Relaxed point defects in Ti3SiN (Cmcm)

Each is one defect in a periodic cell, named by the atoms that it adds and removes. Nearby atoms may have rearranged, and its site needn't be the most stable one. Unless it was free, the lattice is the bulk crystal's, which may come from another functional.

Cu in place of one Ti atom (CuN12Si12Ti35), relaxed in r2SCAN:
60
Lattice="-9.3687 0 0 0 -10.3686 0 4.6843 5.1843 8.0374" pbc="T T T"
N -6.26 -10.357 0.014
N -3.101 -10.357 0.014
N -7.798 -5.168 0.001
N -4.68 -5.191 0.024
N -1.563 -5.168 0.001
Ti -6.264 -6.543 0.42
Ti -3.096 -6.543 0.42
Ti 0.004 -6.469 0.359
Ti -7.829 -1.343 0.38
Ti -4.68 -1.322 0.388
Ti -1.531 -1.343 0.38
Si -7.945 -7.862 2.011
Si -1.415 -7.862 2.011
Si -4.68 -7.841 2.011
Ti -4.68 -4.666 2.011
Ti -7.8 -4.643 2.011
Ti -1.56 -4.643 2.011
Si 0.004 -2.655 2.011
Si -6.235 -2.616 2.011
Si -3.125 -2.616 2.011
Cu 0.005 0.43 2.011
Ti -6.276 0.551 2.011
Ti -3.084 0.551 2.011
Ti -6.264 -6.543 3.602
Ti -3.096 -6.543 3.602
Ti -4.68 -1.322 3.633
Ti -1.531 -1.343 3.641
Ti 1.54 -1.343 3.642
Ti 0.004 -6.469 3.663
N -4.68 -5.191 3.998
N -1.563 -5.168 4.021
N 1.571 -5.168 4.021
N -6.26 0.011 4.007
N -3.101 0.011 4.007
N 0.004 -0.033 4.088
Ti -6.231 -3.83 4.396
Ti -3.129 -3.83 4.397
Ti 0.004 -3.809 4.421
Ti -1.512 1.329 4.4
Ti 1.52 1.329 4.4
Ti -4.68 1.356 4.396
Ti -4.68 -5.754 5.968
Ti -1.568 -5.678 6.038
Ti 1.577 -5.678 6.038
Si -1.588 -2.56 6.045
Si 1.597 -2.56 6.045
Si -4.68 -2.527 6.027
Ti -3.108 -0.494 6.021
Ti 3.116 -0.494 6.021
Si -3.088 2.624 6.014
Si 3.096 2.624 6.014
Si 0.004 2.657 6.032
Ti 0.004 -0.57 6.091
Ti -4.68 1.376 7.638
Ti -3.164 -3.855 7.66
Ti 3.172 -3.855 7.66
Ti 0.004 -3.828 7.663
Ti -1.547 1.354 7.663
Ti 1.555 1.354 7.663
N -4.68 -5.218 7.971

Cu in place of one Si atom (CuN12Si11Ti36), relaxed in r2SCAN:
60
Lattice="-9.3687 0 0 0 -10.3686 0 4.6843 5.1843 8.0374" pbc="T T T"
N 0 -10.362 0.002
N -4.684 -5.175 0.004
N -6.249 -0.004 0.005
N -3.12 -0.004 0.005
Ti -6.238 -6.535 0.38
Ti -3.131 -6.535 0.38
Ti 0 -6.543 0.379
Ti -4.684 -1.356 0.406
Ti -7.822 -1.324 0.376
Ti -1.546 -1.324 0.376
Si -7.8 -7.804 2.009
Si -4.684 -7.812 2.009
Si -1.569 -7.804 2.009
Ti -7.832 -4.707 2.009
Ti -1.537 -4.707 2.009
Ti -4.684 -4.64 2.009
Si -6.315 -2.645 2.009
Si -3.054 -2.645 2.009
Cu 0 -2.628 2.009
Ti -6.242 0.527 2.009
Ti -3.127 0.527 2.009
Ti 0 0.548 2.009
Ti -6.238 -6.535 3.639
Ti -3.131 -6.535 3.639
Ti 0 -6.543 3.639
Ti -4.684 -1.356 3.613
Ti -1.546 -1.324 3.643
Ti 1.546 -1.324 3.643
N -4.684 -5.175 4.014
N -1.562 -5.189 4.025
N 1.562 -5.189 4.025
N -6.249 -0.004 4.013
N -3.12 -0.004 4.013
N 0 0.007 4.017
Ti 0 -3.873 4.44
Ti -6.259 -3.833 4.397
Ti -3.11 -3.833 4.397
Ti -4.684 1.343 4.394
Ti -1.564 1.359 4.407
Ti 1.564 1.359 4.407
Ti -4.684 -5.685 6.024
Ti -1.564 -5.718 6.037
Ti 1.564 -5.718 6.037
Si -4.684 -2.558 6.014
Si -1.549 -2.548 6.029
Si 1.549 -2.548 6.029
Ti -3.12 -0.534 6.019
Ti 0 -0.501 6.032
Ti 3.12 -0.534 6.019
Si -3.136 2.636 6.027
Si 0 2.626 6.042
Si 3.136 2.636 6.027
Ti -3.12 -3.825 7.65
Ti 3.12 -3.825 7.65
Ti -4.684 1.312 7.616
Ti 0 -3.841 7.662
Ti -1.574 1.352 7.66
Ti 1.574 1.352 7.66
N -3.122 -0.004 8.031
N 3.122 -0.004 8.031

Cu in place of one N atom (CuN11Si12Ti36), relaxed in r2SCAN:
60
Lattice="-9.3687 0 0 0 -10.3686 0 4.6843 5.1843 8.0374" pbc="T T T"
N -7.805 -5.188 0.01
N -4.68 -5.167 0.012
N -1.555 -5.188 0.01
N -6.194 -0.009 0.002
N -3.167 -0.009 0.002
Ti -6.234 -6.529 0.376
Ti -3.126 -6.529 0.376
Ti 0.004 -6.55 0.416
Ti -7.661 -1.42 0.398
Ti -4.68 -1.362 0.4
Ti -1.699 -1.42 0.397
Si -7.774 -7.809 2.025
Si -4.68 -7.813 2.005
Si -1.586 -7.809 2.025
Ti -7.815 -4.659 2.014
Ti -4.68 -4.687 2.014
Ti -1.545 -4.659 2.014
Si -6.214 -2.66 2.04
Si -3.146 -2.66 2.04
Si 0.004 -2.582 1.969
Ti -6.23 0.509 2.024
Ti -3.131 0.509 2.024
Ti 0.005 0.558 2.164
Ti 0.004 -6.558 3.623
Ti -6.25 -6.532 3.64
Ti -3.11 -6.532 3.639
Ti -1.574 -1.363 3.637
Ti 1.582 -1.363 3.638
Ti -4.68 -1.355 3.667
N -4.68 -5.167 3.994
N -1.552 -5.191 4.023
N 1.56 -5.191 4.023
N -6.236 -0.01 4.028
N -3.124 -0.01 4.028
N 0.004 -0.013 4.054
Ti 0.004 -3.855 4.374
Ti -6.266 -3.822 4.416
Ti -3.095 -3.821 4.416
Ti -4.68 1.348 4.414
Ti -1.568 1.343 4.397
Ti 1.577 1.343 4.398
Ti -4.68 -5.87 5.861
Ti -1.544 -5.729 6.023
Ti 1.552 -5.729 6.023
Si -1.465 -2.482 5.976
Si 1.472 -2.482 5.976
Ti -3.125 -0.541 6.037
Ti 3.134 -0.541 6.038
Ti 0.004 -0.425 6.041
Si -3.081 2.586 6.021
Si 0.004 2.604 6.036
Si 3.089 2.586 6.022
Si -4.68 -2.627 6.096
Ti 0.004 -3.835 7.635
Ti -2.824 -3.687 7.628
Ti 2.832 -3.687 7.628
Ti -4.68 1.349 7.641
Ti -1.565 1.363 7.685
Ti 1.572 1.363 7.685
Cu -4.68 -4.911 7.919

Ca in place of one Ti atom (CaN12Si12Ti35), relaxed in r2SCAN:
60
Lattice="-9.3687 0 0 0 -10.3686 0 4.6843 5.1843 8.0374" pbc="T T T"
N -7.805 -5.178 0
N -4.684 -5.159 0.029
N -1.564 -5.178 0
Ti -7.806 -1.372 0.316
Ti -1.563 -1.372 0.316
Ti -6.232 -6.514 0.392
Ti -3.136 -6.514 0.392
Ti 0 -6.523 0.386
Ti -4.684 -1.351 0.374
Si -7.746 -7.755 2.009
Si -4.684 -7.83 2.009
Si -1.623 -7.755 2.009
Ti -7.806 -4.665 2.009
Ti -1.562 -4.665 2.009
Ti -4.684 -4.619 2.009
Si -6.264 -2.601 2.009
Si -3.104 -2.601 2.009
Si 0 -2.627 2.009
Ti -6.233 0.505 2.009
Ti -3.136 0.505 2.009
Ca 0 0.477 2.009
Ti -6.232 -6.514 3.626
Ti -3.136 -6.514 3.626
Ti 0 -6.523 3.632
Ti -4.684 -1.351 3.645
Ti -1.563 -1.372 3.702
Ti 1.563 -1.372 3.702
N -4.684 -5.159 3.99
N -1.564 -5.178 4.019
N 1.564 -5.178 4.019
N -6.247 -0.003 4.022
N -3.121 -0.003 4.022
N 0 -0.039 4.175
Ti -6.25 -3.82 4.4
Ti -3.119 -3.82 4.4
Ti 0 -3.842 4.412
Ti -4.684 1.339 4.397
Ti -1.557 1.332 4.439
Ti 1.557 1.332 4.439
Ti -4.684 -5.738 5.955
Ti -1.567 -5.706 6.022
Ti 1.567 -5.706 6.022
Si -1.565 -2.563 6.048
Si 1.565 -2.563 6.048
Si -4.684 -2.539 6.026
Ti -3.118 -0.522 6.035
Ti 3.118 -0.522 6.035
Si -3.119 2.621 6.009
Si 0 2.646 6.03
Si 3.119 2.621 6.009
Ti 0 -0.554 6.101
Ti -3.127 -3.853 7.617
Ti 3.127 -3.853 7.617
Ti -4.684 1.342 7.644
Ti 0 -3.845 7.659
Ti -1.566 1.364 7.656
Ti 1.566 1.364 7.656
N -4.684 -5.224 7.881
N -1.563 5.181 8.034
N 1.563 5.181 8.034

Ca in place of one Si atom (CaN12Si11Ti36), relaxed in r2SCAN:
60
Lattice="-9.3687 0 0 0 -10.3686 0 4.6843 5.1843 8.0374" pbc="T T T"
N 0 -10.345 0.01
N -4.684 -5.164 0.003
Ti -7.751 -1.262 0.311
Ti -1.618 -1.262 0.311
Ti -6.216 -6.55 0.367
Ti -3.153 -6.55 0.367
Ti 0 -6.565 0.381
Ti -4.684 -1.36 0.425
Si -7.779 -7.785 2.009
Si -4.684 -7.813 2.009
Si -1.59 -7.785 2.009
Ti -7.714 -4.869 2.009
Ti -1.655 -4.869 2.009
Ti -4.684 -4.622 2.009
Ca 0 -2.659 2.009
Si -6.337 -2.647 2.009
Si -3.032 -2.647 2.009
Ti -6.228 0.554 2.009
Ti -3.141 0.554 2.009
Ti 0 0.599 2.009
Ti 0 -6.565 3.638
Ti -4.684 -1.36 3.594
Ti -6.216 -6.55 3.652
Ti -3.153 -6.55 3.652
Ti -1.618 -1.262 3.708
Ti 1.618 -1.262 3.708
N -4.684 -5.164 4.016
N -1.57 -5.226 4.042
N 1.57 -5.226 4.042
N -6.232 0.025 4.02
N -3.137 0.025 4.02
N 0 0.023 4.008
Ti -6.282 -3.819 4.375
Ti -3.086 -3.819 4.375
Ti -4.684 1.342 4.418
Ti -1.566 1.384 4.41
Ti 1.566 1.384 4.41
Ti 0 -3.947 4.539
Ti -1.565 -5.737 6.037
Ti 1.565 -5.737 6.037
Ti -4.684 -5.645 6.022
Si -4.684 -2.574 5.995
Si -1.539 -2.532 6.03
Si 1.539 -2.532 6.03
Ti -3.12 -0.553 6.019
Ti 3.12 -0.553 6.019
Ti 0 -0.461 6.034
Si -3.145 2.653 6.026
Si 3.145 2.653 6.026
Si 0 2.611 6.061
Ti -4.684 1.237 7.517
Ti -3.119 -3.801 7.647
Ti 0 -3.842 7.638
Ti 3.119 -3.801 7.647
Ti -1.598 1.365 7.681
Ti 1.598 1.365 7.681
N -1.547 -5.159 8.036
N 1.547 -5.159 8.036
N -3.114 -0.042 8.014
N 3.114 -0.042 8.014

Ca in place of one N atom (CaN11Si12Ti36), relaxed in r2SCAN:
60
Lattice="-9.3687 0 0 0 -10.3686 0 4.6843 5.1843 8.0374" pbc="T T T"
Ti -6.221 -6.536 0.297
Ti -3.139 -6.536 0.297
Ti -7.473 -1.546 0.334
Ti -1.887 -1.546 0.334
Ti 0.004 -6.561 0.402
Ti -4.68 -1.339 0.407
Ca 0.004 -0.424 0.78
Si -4.68 -7.775 1.998
Si -7.65 -7.664 2.001
Si -1.711 -7.664 2.001
Ti -7.781 -4.724 1.987
Ti -4.68 -4.745 1.998
Ti -1.579 -4.724 1.987
Si 0.004 -2.753 1.992
Si -6.169 -2.713 2.04
Si -3.191 -2.713 2.039
Ti -6.243 0.552 1.997
Ti -3.117 0.552 1.997
Ti 0.004 1.074 2.357
Ti 0.004 -6.546 3.601
Ti -4.68 -1.345 3.63
Ti -1.541 -1.332 3.561
Ti 1.549 -1.332 3.561
Ti -6.209 -6.502 3.68
Ti -3.151 -6.502 3.68
N -4.68 -5.151 4.032
N -1.559 -5.181 4.011
N 1.568 -5.181 4.011
N -6.24 0.006 3.989
N -3.12 0.006 3.989
N 0.004 0.023 4.062
Ti 0.004 -3.866 4.38
Ti -6.269 -3.809 4.388
Ti -3.092 -3.809 4.388
Ti -4.68 1.358 4.394
Ti -1.601 1.38 4.431
Ti 1.61 1.38 4.431
Ti -1.551 -5.712 6.003
Ti 1.559 -5.712 6.003
Ti -4.68 -5.641 5.985
Si -1.514 -2.511 5.967
Si 1.522 -2.511 5.968
Ti -3.136 -0.553 5.994
Ti 3.144 -0.553 5.994
Ti 0.004 -0.468 5.999
Si -3.15 2.647 6.004
Si 0.004 2.637 6.036
Si 3.158 2.647 6.004
Si -4.68 -2.633 6.059
Ti -2.96 -3.751 7.63
Ti 0.004 -3.822 7.62
Ti 2.968 -3.751 7.63
Ti -4.68 1.341 7.62
Ti -1.569 1.343 7.638
Ti 1.578 1.343 7.638
N -1.5 -5.162 8.013
N 1.509 -5.162 8.013
N -3.121 -0.02 7.996
N 0.004 0.006 8.017
N 3.129 -0.02 7.996

Nb in place of one Ti atom (N12NbSi12Ti35), relaxed in r2SCAN:
60
Lattice="-9.3687 0 0 0 -10.3686 0 4.6843 5.1843 8.0374" pbc="T T T"
N 0 -10.367 -0.001
Nb 0 -6.587 0.422
Ti -6.235 -6.536 0.388
Ti -3.134 -6.536 0.388
Ti -4.684 -1.356 0.381
Ti -7.81 -1.349 0.388
Ti -1.559 -1.349 0.388
Si -7.76 -7.838 2.03
Si -4.684 -7.826 2.013
Si -1.608 -7.838 2.03
Ti -7.803 -4.654 2.01
Ti -4.684 -4.653 2.008
Ti -1.566 -4.654 2.01
Si -6.244 -2.628 2.01
Si -3.125 -2.628 2.01
Si 0 -2.636 2.008
Ti -6.238 0.502 2.008
Ti -3.131 0.502 2.008
Ti 0 0.548 2.007
Ti -6.237 -6.529 3.636
Ti -3.131 -6.529 3.636
Ti 0 -6.54 3.605
Ti -4.684 -1.352 3.635
Ti -1.557 -1.349 3.627
Ti 1.557 -1.349 3.627
N -4.684 -5.177 4.018
N -1.561 -5.188 4.015
N 1.561 -5.188 4.015
N -6.246 -0.005 4.022
N -3.122 -0.005 4.022
N 0 0.002 4.014
Ti -6.249 -3.831 4.408
Ti -3.12 -3.831 4.408
Ti 0 -3.839 4.403
Ti -4.684 1.346 4.414
Ti -1.565 1.347 4.412
Ti 1.565 1.347 4.412
Ti -4.684 -5.698 6.03
Ti -1.562 -5.708 6.027
Ti 1.562 -5.708 6.027
Si -4.684 -2.554 6.022
Si -1.552 -2.55 6.024
Si 1.552 -2.55 6.024
Ti -3.123 -0.53 6.029
Ti 0 -0.517 6.026
Ti 3.123 -0.53 6.029
Si -3.126 2.642 6.026
Si 0 2.637 6.021
Si 3.126 2.642 6.026
Ti -3.121 -3.829 7.648
Ti 3.121 -3.829 7.648
Ti -4.684 1.36 7.648
Ti -1.559 1.359 7.647
Ti 1.559 1.359 7.647
Ti 0 -3.834 7.651
N -3.1 0.022 8.031
N 0 0.006 8.035
N 3.1 0.022 8.031
N -1.559 5.181 8.033
N 1.559 5.181 8.033

Nb in place of one Si atom (N12NbSi11Ti36), relaxed in r2SCAN:
60
Lattice="-9.3687 0 0 0 -10.3686 0 4.6843 5.1843 8.0374" pbc="T T T"
N -6.237 -10.346 0.002
N -3.132 -10.346 0.002
N -4.684 -5.164 0.006
Ti -6.217 -6.554 0.358
Ti -3.151 -6.554 0.358
Ti 0 -6.597 0.353
Ti -4.684 -1.361 0.43
Ti -7.814 -1.255 0.382
Ti -1.554 -1.255 0.382
Si -7.781 -7.787 2.009
Si -4.684 -7.805 2.009
Si -1.587 -7.787 2.009
Ti -7.786 -4.853 2.009
Ti -1.583 -4.853 2.009
Ti -4.684 -4.623 2.009
Nb 0 -2.767 2.009
Si -6.378 -2.658 2.009
Si -2.991 -2.658 2.009
Ti -6.236 0.547 2.009
Ti -3.133 0.547 2.009
Ti 0 0.595 2.009
Ti -4.684 -1.361 3.589
Ti -1.554 -1.255 3.637
Ti 1.554 -1.255 3.637
Ti -6.217 -6.554 3.661
Ti -3.151 -6.554 3.661
Ti 0 -6.597 3.665
N -4.684 -5.164 4.013
N -1.565 -5.229 4.039
N 1.565 -5.229 4.039
N -6.237 0.022 4.016
N -3.132 0.022 4.016
N 0 0.06 4.029
Ti 0 -3.911 4.401
Ti -6.272 -3.831 4.385
Ti -3.096 -3.831 4.385
Ti -4.684 1.351 4.395
Ti -1.575 1.392 4.425
Ti 1.575 1.392 4.425
Ti -1.561 -5.73 6.041
Ti 1.561 -5.73 6.041
Ti -4.684 -5.643 6.016
Si -4.684 -2.563 5.987
Si -1.528 -2.534 6.007
Si 1.528 -2.534 6.007
Ti -3.123 -0.546 6.015
Ti 0 -0.458 6.04
Ti 3.123 -0.546 6.015
Si -3.157 2.65 6.049
Si 3.157 2.65 6.049
Si 0 2.621 6.069
Ti -3.11 -3.792 7.631
Ti 3.11 -3.792 7.631
Ti 0 -3.833 7.661
Ti -4.684 1.273 7.655
Ti -1.588 1.354 7.671
Ti 1.588 1.354 7.671
N -4.684 -5.125 8.027
N -3.119 -0.045 8.017
N 3.119 -0.045 8.017

Nb in place of one N atom (N11NbSi12Ti36), relaxed in r2SCAN:
60
Lattice="-9.3687 0 0 0 -10.3686 0 4.6843 5.1843 8.0374" pbc="T T T"
N -7.802 -5.166 0.049
N -4.68 -5.181 0.02
N -1.558 -5.166 0.049
N -6.176 -0.011 0.032
N -3.184 -0.011 0.032
Ti -6.242 -6.52 0.412
Ti -3.119 -6.52 0.412
Ti 0.004 -6.52 0.443
Ti -7.709 -1.38 0.381
Ti -4.68 -1.373 0.416
Ti -1.652 -1.38 0.381
Si -4.68 -7.835 2.005
Ti -4.68 -4.674 2.035
Ti -7.814 -4.637 2.047
Ti -1.547 -4.637 2.047
Si 0.004 -2.575 1.979
Ti -6.225 0.505 2.05
Ti -3.135 0.505 2.05
Ti 0.004 0.502 1.991
Si -7.81 -7.813 2.061
Si -1.55 -7.813 2.061
Si -6.226 -2.651 2.061
Si -3.134 -2.651 2.061
Ti -6.275 -6.56 3.616
Ti -3.086 -6.56 3.616
Ti -1.565 -1.362 3.638
Ti 1.573 -1.361 3.638
Ti 0.004 -6.535 3.658
Ti -4.68 -1.349 3.67
N -4.68 -5.208 3.959
N -6.244 -0.015 4.038
N -3.116 -0.015 4.038
N 0.004 -0.019 3.984
N -1.561 -5.187 4.056
N 1.569 -5.187 4.056
Ti 0.004 -3.835 4.4
Ti -4.68 1.334 4.43
Ti -1.527 1.315 4.367
Ti 1.535 1.315 4.366
Ti -6.209 -3.863 4.498
Ti -3.151 -3.863 4.498
Ti -4.68 -6.248 5.72
Ti -1.562 -5.737 6.047
Ti 1.57 -5.736 6.047
Si -1.48 -2.463 5.985
Si 1.488 -2.463 5.985
Ti 0.004 -0.435 6.032
Si -2.969 2.473 6.033
Si 2.977 2.473 6.033
Si 0.004 2.602 6.038
Si -4.68 -2.422 6.071
Ti -3.086 -0.474 6.058
Ti 3.094 -0.474 6.058
Nb -4.68 -4.695 7.22
Ti 0.004 -3.833 7.629
Ti -4.68 1.357 7.639
Ti -2.77 -3.626 7.742
Ti 2.778 -3.626 7.743
Ti -1.537 1.355 7.729
Ti 1.545 1.355 7.73

Ag in place of one Ti atom (AgN12Si12Ti35), relaxed in r2SCAN:
60
Lattice="-9.3687 0 0 0 -10.3686 0 4.6843 5.1843 8.0374" pbc="T T T"
N 0 -10.353 0.017
N -6.24 0.001 0.006
N -3.129 0.001 0.006
Ag 0 -6.846 0.439
Ti -6.253 -6.51 0.377
Ti -3.116 -6.51 0.377
Ti -7.814 -1.345 0.381
Ti -4.684 -1.346 0.382
Ti -1.555 -1.345 0.381
Si -4.684 -7.825 2.003
Ti -7.813 -4.668 1.972
Ti -1.556 -4.668 1.972
Ti -4.684 -4.636 2.002
Si -6.255 -2.618 2.006
Si -3.113 -2.618 2.006
Si 0 -2.641 1.999
Ti -6.232 0.489 2.028
Ti -3.137 0.489 2.028
Ti 0 0.493 2.029
Si -7.742 -7.856 2.054
Si -1.627 -7.856 2.054
Ti -6.241 -6.524 3.619
Ti -3.128 -6.524 3.619
Ti 0 -6.522 3.649
Ti -4.684 -1.366 3.645
Ti -1.565 -1.356 3.64
Ti 1.565 -1.356 3.64
N -4.684 -5.174 4.005
N -1.56 -5.18 4.013
N 1.56 -5.18 4.013
N -6.242 -0.008 4.046
N -3.127 -0.008 4.046
N 0 0.005 4.025
Ti -6.261 -3.83 4.391
Ti -3.107 -3.83 4.391
Ti 0 -3.827 4.401
Ti -4.684 1.337 4.42
Ti -1.569 1.351 4.421
Ti 1.569 1.351 4.421
Ti -4.684 -5.654 6.025
Ti -1.562 -5.703 6.021
Ti 1.562 -5.703 6.021
Si -4.684 -2.6 5.977
Si -1.555 -2.538 6.042
Si 1.555 -2.538 6.042
Ti 0 -0.507 6.029
Si -3.145 2.66 6.021
Si 0 2.666 5.998
Si 3.145 2.66 6.021
Ti -3.122 -0.529 6.056
Ti 3.122 -0.529 6.056
Ti -3.083 -3.875 7.629
Ti 3.083 -3.875 7.629
Ti -1.531 1.412 7.638
Ti 1.531 1.412 7.638
Ti 0 -3.835 7.652
Ti -4.684 1.307 7.654
N 0 0.028 8.032
N -3.009 0.104 8.009
N 3.009 0.104 8.009

Ag in place of one Si atom (AgN12Si11Ti36), relaxed in r2SCAN:
60
Lattice="-9.3687 0 0 0 -10.3686 0 4.6843 5.1843 8.0374" pbc="T T T"
N -6.236 -10.358 0.004
N -3.124 -10.358 0.005
N -9.365 -10.349 0.001
N -4.68 -5.17 0.005
Ti -7.788 -1.288 0.338
Ti -1.572 -1.29 0.339
Ti 0.004 -6.554 0.377
Ti -6.225 -6.541 0.373
Ti -3.136 -6.54 0.373
Ti -4.68 -1.353 0.415
Si -7.789 -7.791 2.011
Si -4.681 -7.805 2.011
Si -1.571 -7.791 2.011
Ti -7.785 -4.786 2.011
Ti -1.575 -4.784 2.011
Ti -4.681 -4.64 2.011
Si -6.319 -2.647 2.011
Si -3.043 -2.648 2.011
Ag 0.008 -2.623 2.011
Ti -6.232 0.542 2.011
Ti -3.127 0.541 2.011
Ti 0.004 0.568 2.011
Ti 0.004 -6.554 3.644
Ti -6.225 -6.541 3.649
Ti -3.136 -6.54 3.648
Ti -4.68 -1.353 3.607
Ti -1.572 -1.29 3.683
Ti 1.581 -1.288 3.684
N -4.68 -5.171 4.017
N -1.56 -5.198 4.033
N 1.569 -5.197 4.033
N -6.236 0.011 4.017
N -3.124 0.01 4.017
N 0.004 0.02 4.021
Ti -6.259 -3.829 4.393
Ti -3.101 -3.829 4.393
Ti -4.68 1.348 4.397
Ti -1.56 1.374 4.41
Ti 1.568 1.375 4.41
Ti 0.003 -3.905 4.482
Ti -4.68 -5.669 6.024
Ti -1.56 -5.723 6.04
Ti 1.568 -5.723 6.04
Si -4.68 -2.56 6.007
Si -1.541 -2.542 6.029
Si 1.549 -2.542 6.029
Ti -3.116 -0.538 6.019
Ti 0.004 -0.484 6.035
Ti 3.124 -0.538 6.019
Si -3.135 2.642 6.03
Si 3.144 2.642 6.03
Si 0.004 2.624 6.052
Ti -3.116 -3.81 7.649
Ti 3.124 -3.81 7.649
Ti -4.681 1.28 7.579
Ti 0.004 -3.836 7.662
Ti -1.575 1.355 7.666
Ti 1.583 1.356 7.667
N -3.116 -0.013 8.026
N 3.124 -0.014 8.026

Ag in place of one N atom (AgN11Si12Ti36), relaxed in r2SCAN:
60
Lattice="-9.3687 0 0 0 -10.3686 0 4.6843 5.1843 8.0374" pbc="T T T"
N -7.8 -5.164 0.045
N -4.68 -5.16 0.019
N -1.56 -5.164 0.045
N -6.189 -0.012 0.022
N -3.171 -0.012 0.022
Ti -6.231 -6.489 0.428
Ti -3.129 -6.489 0.429
Ti 0.004 -6.515 0.44
Ti -7.68 -1.406 0.4
Ti -4.68 -1.366 0.417
Ti -1.68 -1.406 0.4
Si -7.817 -7.823 2.041
Si -4.68 -7.843 2.001
Si -1.543 -7.823 2.042
Ti -4.68 -4.677 2.041
Ti -7.817 -4.63 2.042
Ti -1.543 -4.63 2.042
Si 0.004 -2.575 1.964
Ti -6.23 0.498 2.046
Ti -3.131 0.498 2.046
Ti 0.004 0.488 2.021
Si -6.214 -2.651 2.065
Si -3.146 -2.651 2.065
Ti -6.288 -6.552 3.602
Ti -3.072 -6.552 3.602
Ti 0.004 -6.541 3.646
Ti -1.572 -1.374 3.637
Ti 1.58 -1.374 3.637
Ti -4.68 -1.363 3.698
N -4.68 -5.207 3.985
N -1.553 -5.188 4.049
N 1.561 -5.188 4.049
N -6.244 -0.022 4.038
N -3.116 -0.022 4.038
N 0.004 -0.025 3.981
Ti 0.004 -3.842 4.395
Ti -4.68 1.328 4.428
Ti -1.528 1.314 4.355
Ti 1.536 1.315 4.355
Ti -6.232 -3.846 4.485
Ti -3.129 -3.845 4.485
Ti -4.68 -6.271 5.666
Ti -1.549 -5.732 6.044
Ti 1.558 -5.732 6.044
Si -1.454 -2.449 5.982
Si 1.462 -2.449 5.982
Ti 0.004 -0.392 6.025
Si -2.969 2.48 6.025
Si 2.977 2.48 6.025
Si 0.004 2.596 6.033
Si -4.68 -2.484 6.121
Ti -3.101 -0.5 6.059
Ti 3.109 -0.5 6.059
Ag -4.68 -4.728 7.33
Ti 0.004 -3.836 7.621
Ti -4.68 1.366 7.633
Ti -2.695 -3.586 7.744
Ti 2.704 -3.586 7.744
Ti -1.542 1.367 7.727
Ti 1.551 1.367 7.727

Sc in place of one Ti atom (N12ScSi12Ti35), relaxed in r2SCAN:
60
Lattice="-9.3687 0 0 0 -10.3686 0 4.6843 5.1843 8.0374" pbc="T T T"
N -7.806 -5.181 0
N -4.684 -5.173 0.013
N -1.562 -5.181 0
Ti -6.239 -6.524 0.39
Ti -3.13 -6.524 0.39
Ti 0 -6.529 0.387
Ti -7.801 -1.363 0.351
Ti -4.684 -1.351 0.38
Ti -1.567 -1.363 0.351
Si -7.775 -7.782 2.009
Si -4.684 -7.826 2.009
Si -1.594 -7.782 2.009
Ti -7.808 -4.66 2.009
Ti -1.56 -4.66 2.009
Ti -4.684 -4.642 2.009
Si -6.252 -2.622 2.009
Si -3.116 -2.622 2.009
Si 0 -2.619 2.009
Ti -6.251 0.513 2.009
Ti -3.118 0.513 2.009
Sc 0 0.494 2.009
Ti -6.239 -6.524 3.629
Ti -3.13 -6.524 3.629
Ti 0 -6.529 3.631
Ti -4.684 -1.351 3.639
Ti -1.567 -1.363 3.668
Ti 1.567 -1.363 3.668
N -4.684 -5.173 4.006
N -1.562 -5.181 4.018
N 1.562 -5.181 4.018
N -6.244 -0.002 4.023
N -3.125 -0.002 4.023
N 0 -0.018 4.088
Ti -6.248 -3.828 4.405
Ti -3.12 -3.828 4.405
Ti 0 -3.838 4.409
Ti -4.684 1.343 4.402
Ti -1.562 1.342 4.421
Ti 1.562 1.342 4.421
Ti -4.684 -5.719 5.996
Ti -1.564 -5.708 6.024
Ti 1.564 -5.708 6.024
Si -1.561 -2.555 6.038
Si 1.561 -2.555 6.038
Si -4.684 -2.546 6.027
Ti -3.12 -0.524 6.033
Ti 3.12 -0.524 6.033
Si -3.123 2.629 6.018
Si 0 2.638 6.029
Si 3.123 2.629 6.018
Ti 0 -0.535 6.06
Ti -3.123 -3.842 7.635
Ti 3.123 -3.842 7.635
Ti -4.684 1.346 7.647
Ti 0 -3.841 7.654
Ti -1.564 1.356 7.651
Ti 1.564 1.356 7.651
N -4.684 -5.203 7.968
N -1.56 5.182 8.033
N 1.56 5.182 8.033

Sc in place of one Si atom (N12ScSi11Ti36), relaxed in r2SCAN:
60
Lattice="-9.3687 0 0 0 -10.3686 0 4.6843 5.1843 8.0374" pbc="T T T"
N -6.239 -10.349 0
N -3.13 -10.349 0
N -4.684 -5.163 0.01
Ti -7.782 -1.28 0.324
Ti -1.586 -1.28 0.324
Ti 0 -6.568 0.368
Ti -6.225 -6.545 0.377
Ti -3.144 -6.545 0.377
Ti -4.684 -1.362 0.428
Si -7.792 -7.794 2.009
Si -4.684 -7.816 2.009
Si -1.577 -7.794 2.009
Ti -7.762 -4.827 2.009
Ti -1.607 -4.827 2.009
Ti -4.684 -4.606 2.009
Sc 0 -2.668 2.009
Si -6.358 -2.641 2.009
Si -3.01 -2.641 2.009
Ti -6.235 0.546 2.009
Ti -3.134 0.546 2.009
Ti 0 0.564 2.009
Ti -6.225 -6.545 3.642
Ti -3.144 -6.545 3.642
Ti -4.684 -1.362 3.591
Ti 0 -6.568 3.651
Ti -1.586 -1.28 3.694
Ti 1.586 -1.28 3.694
N -4.684 -5.163 4.009
N -1.568 -5.223 4.043
N 1.568 -5.223 4.043
N -6.239 0.02 4.019
N -3.13 0.02 4.019
N 0 0.031 4.027
Ti -6.276 -3.823 4.385
Ti -3.093 -3.823 4.385
Ti -4.684 1.341 4.412
Ti -1.566 1.381 4.409
Ti 1.566 1.381 4.409
Ti 0 -3.919 4.488
Ti -4.684 -5.653 6.013
Ti -1.564 -5.734 6.038
Ti 1.564 -5.734 6.038
Si -4.684 -2.568 5.997
Si -1.541 -2.535 6.034
Si 1.541 -2.535 6.034
Ti -3.12 -0.549 6.018
Ti 0 -0.469 6.043
Ti 3.12 -0.549 6.018
Si -3.143 2.65 6.022
Si 3.143 2.65 6.022
Si 0 2.616 6.059
Ti -3.119 -3.803 7.647
Ti 0 -3.844 7.644
Ti 3.119 -3.803 7.647
Ti -4.684 1.266 7.568
Ti -1.592 1.361 7.671
Ti 1.592 1.361 7.671
N -4.684 -5.153 8.029
N -3.116 -0.039 8.013
N 3.116 -0.039 8.013
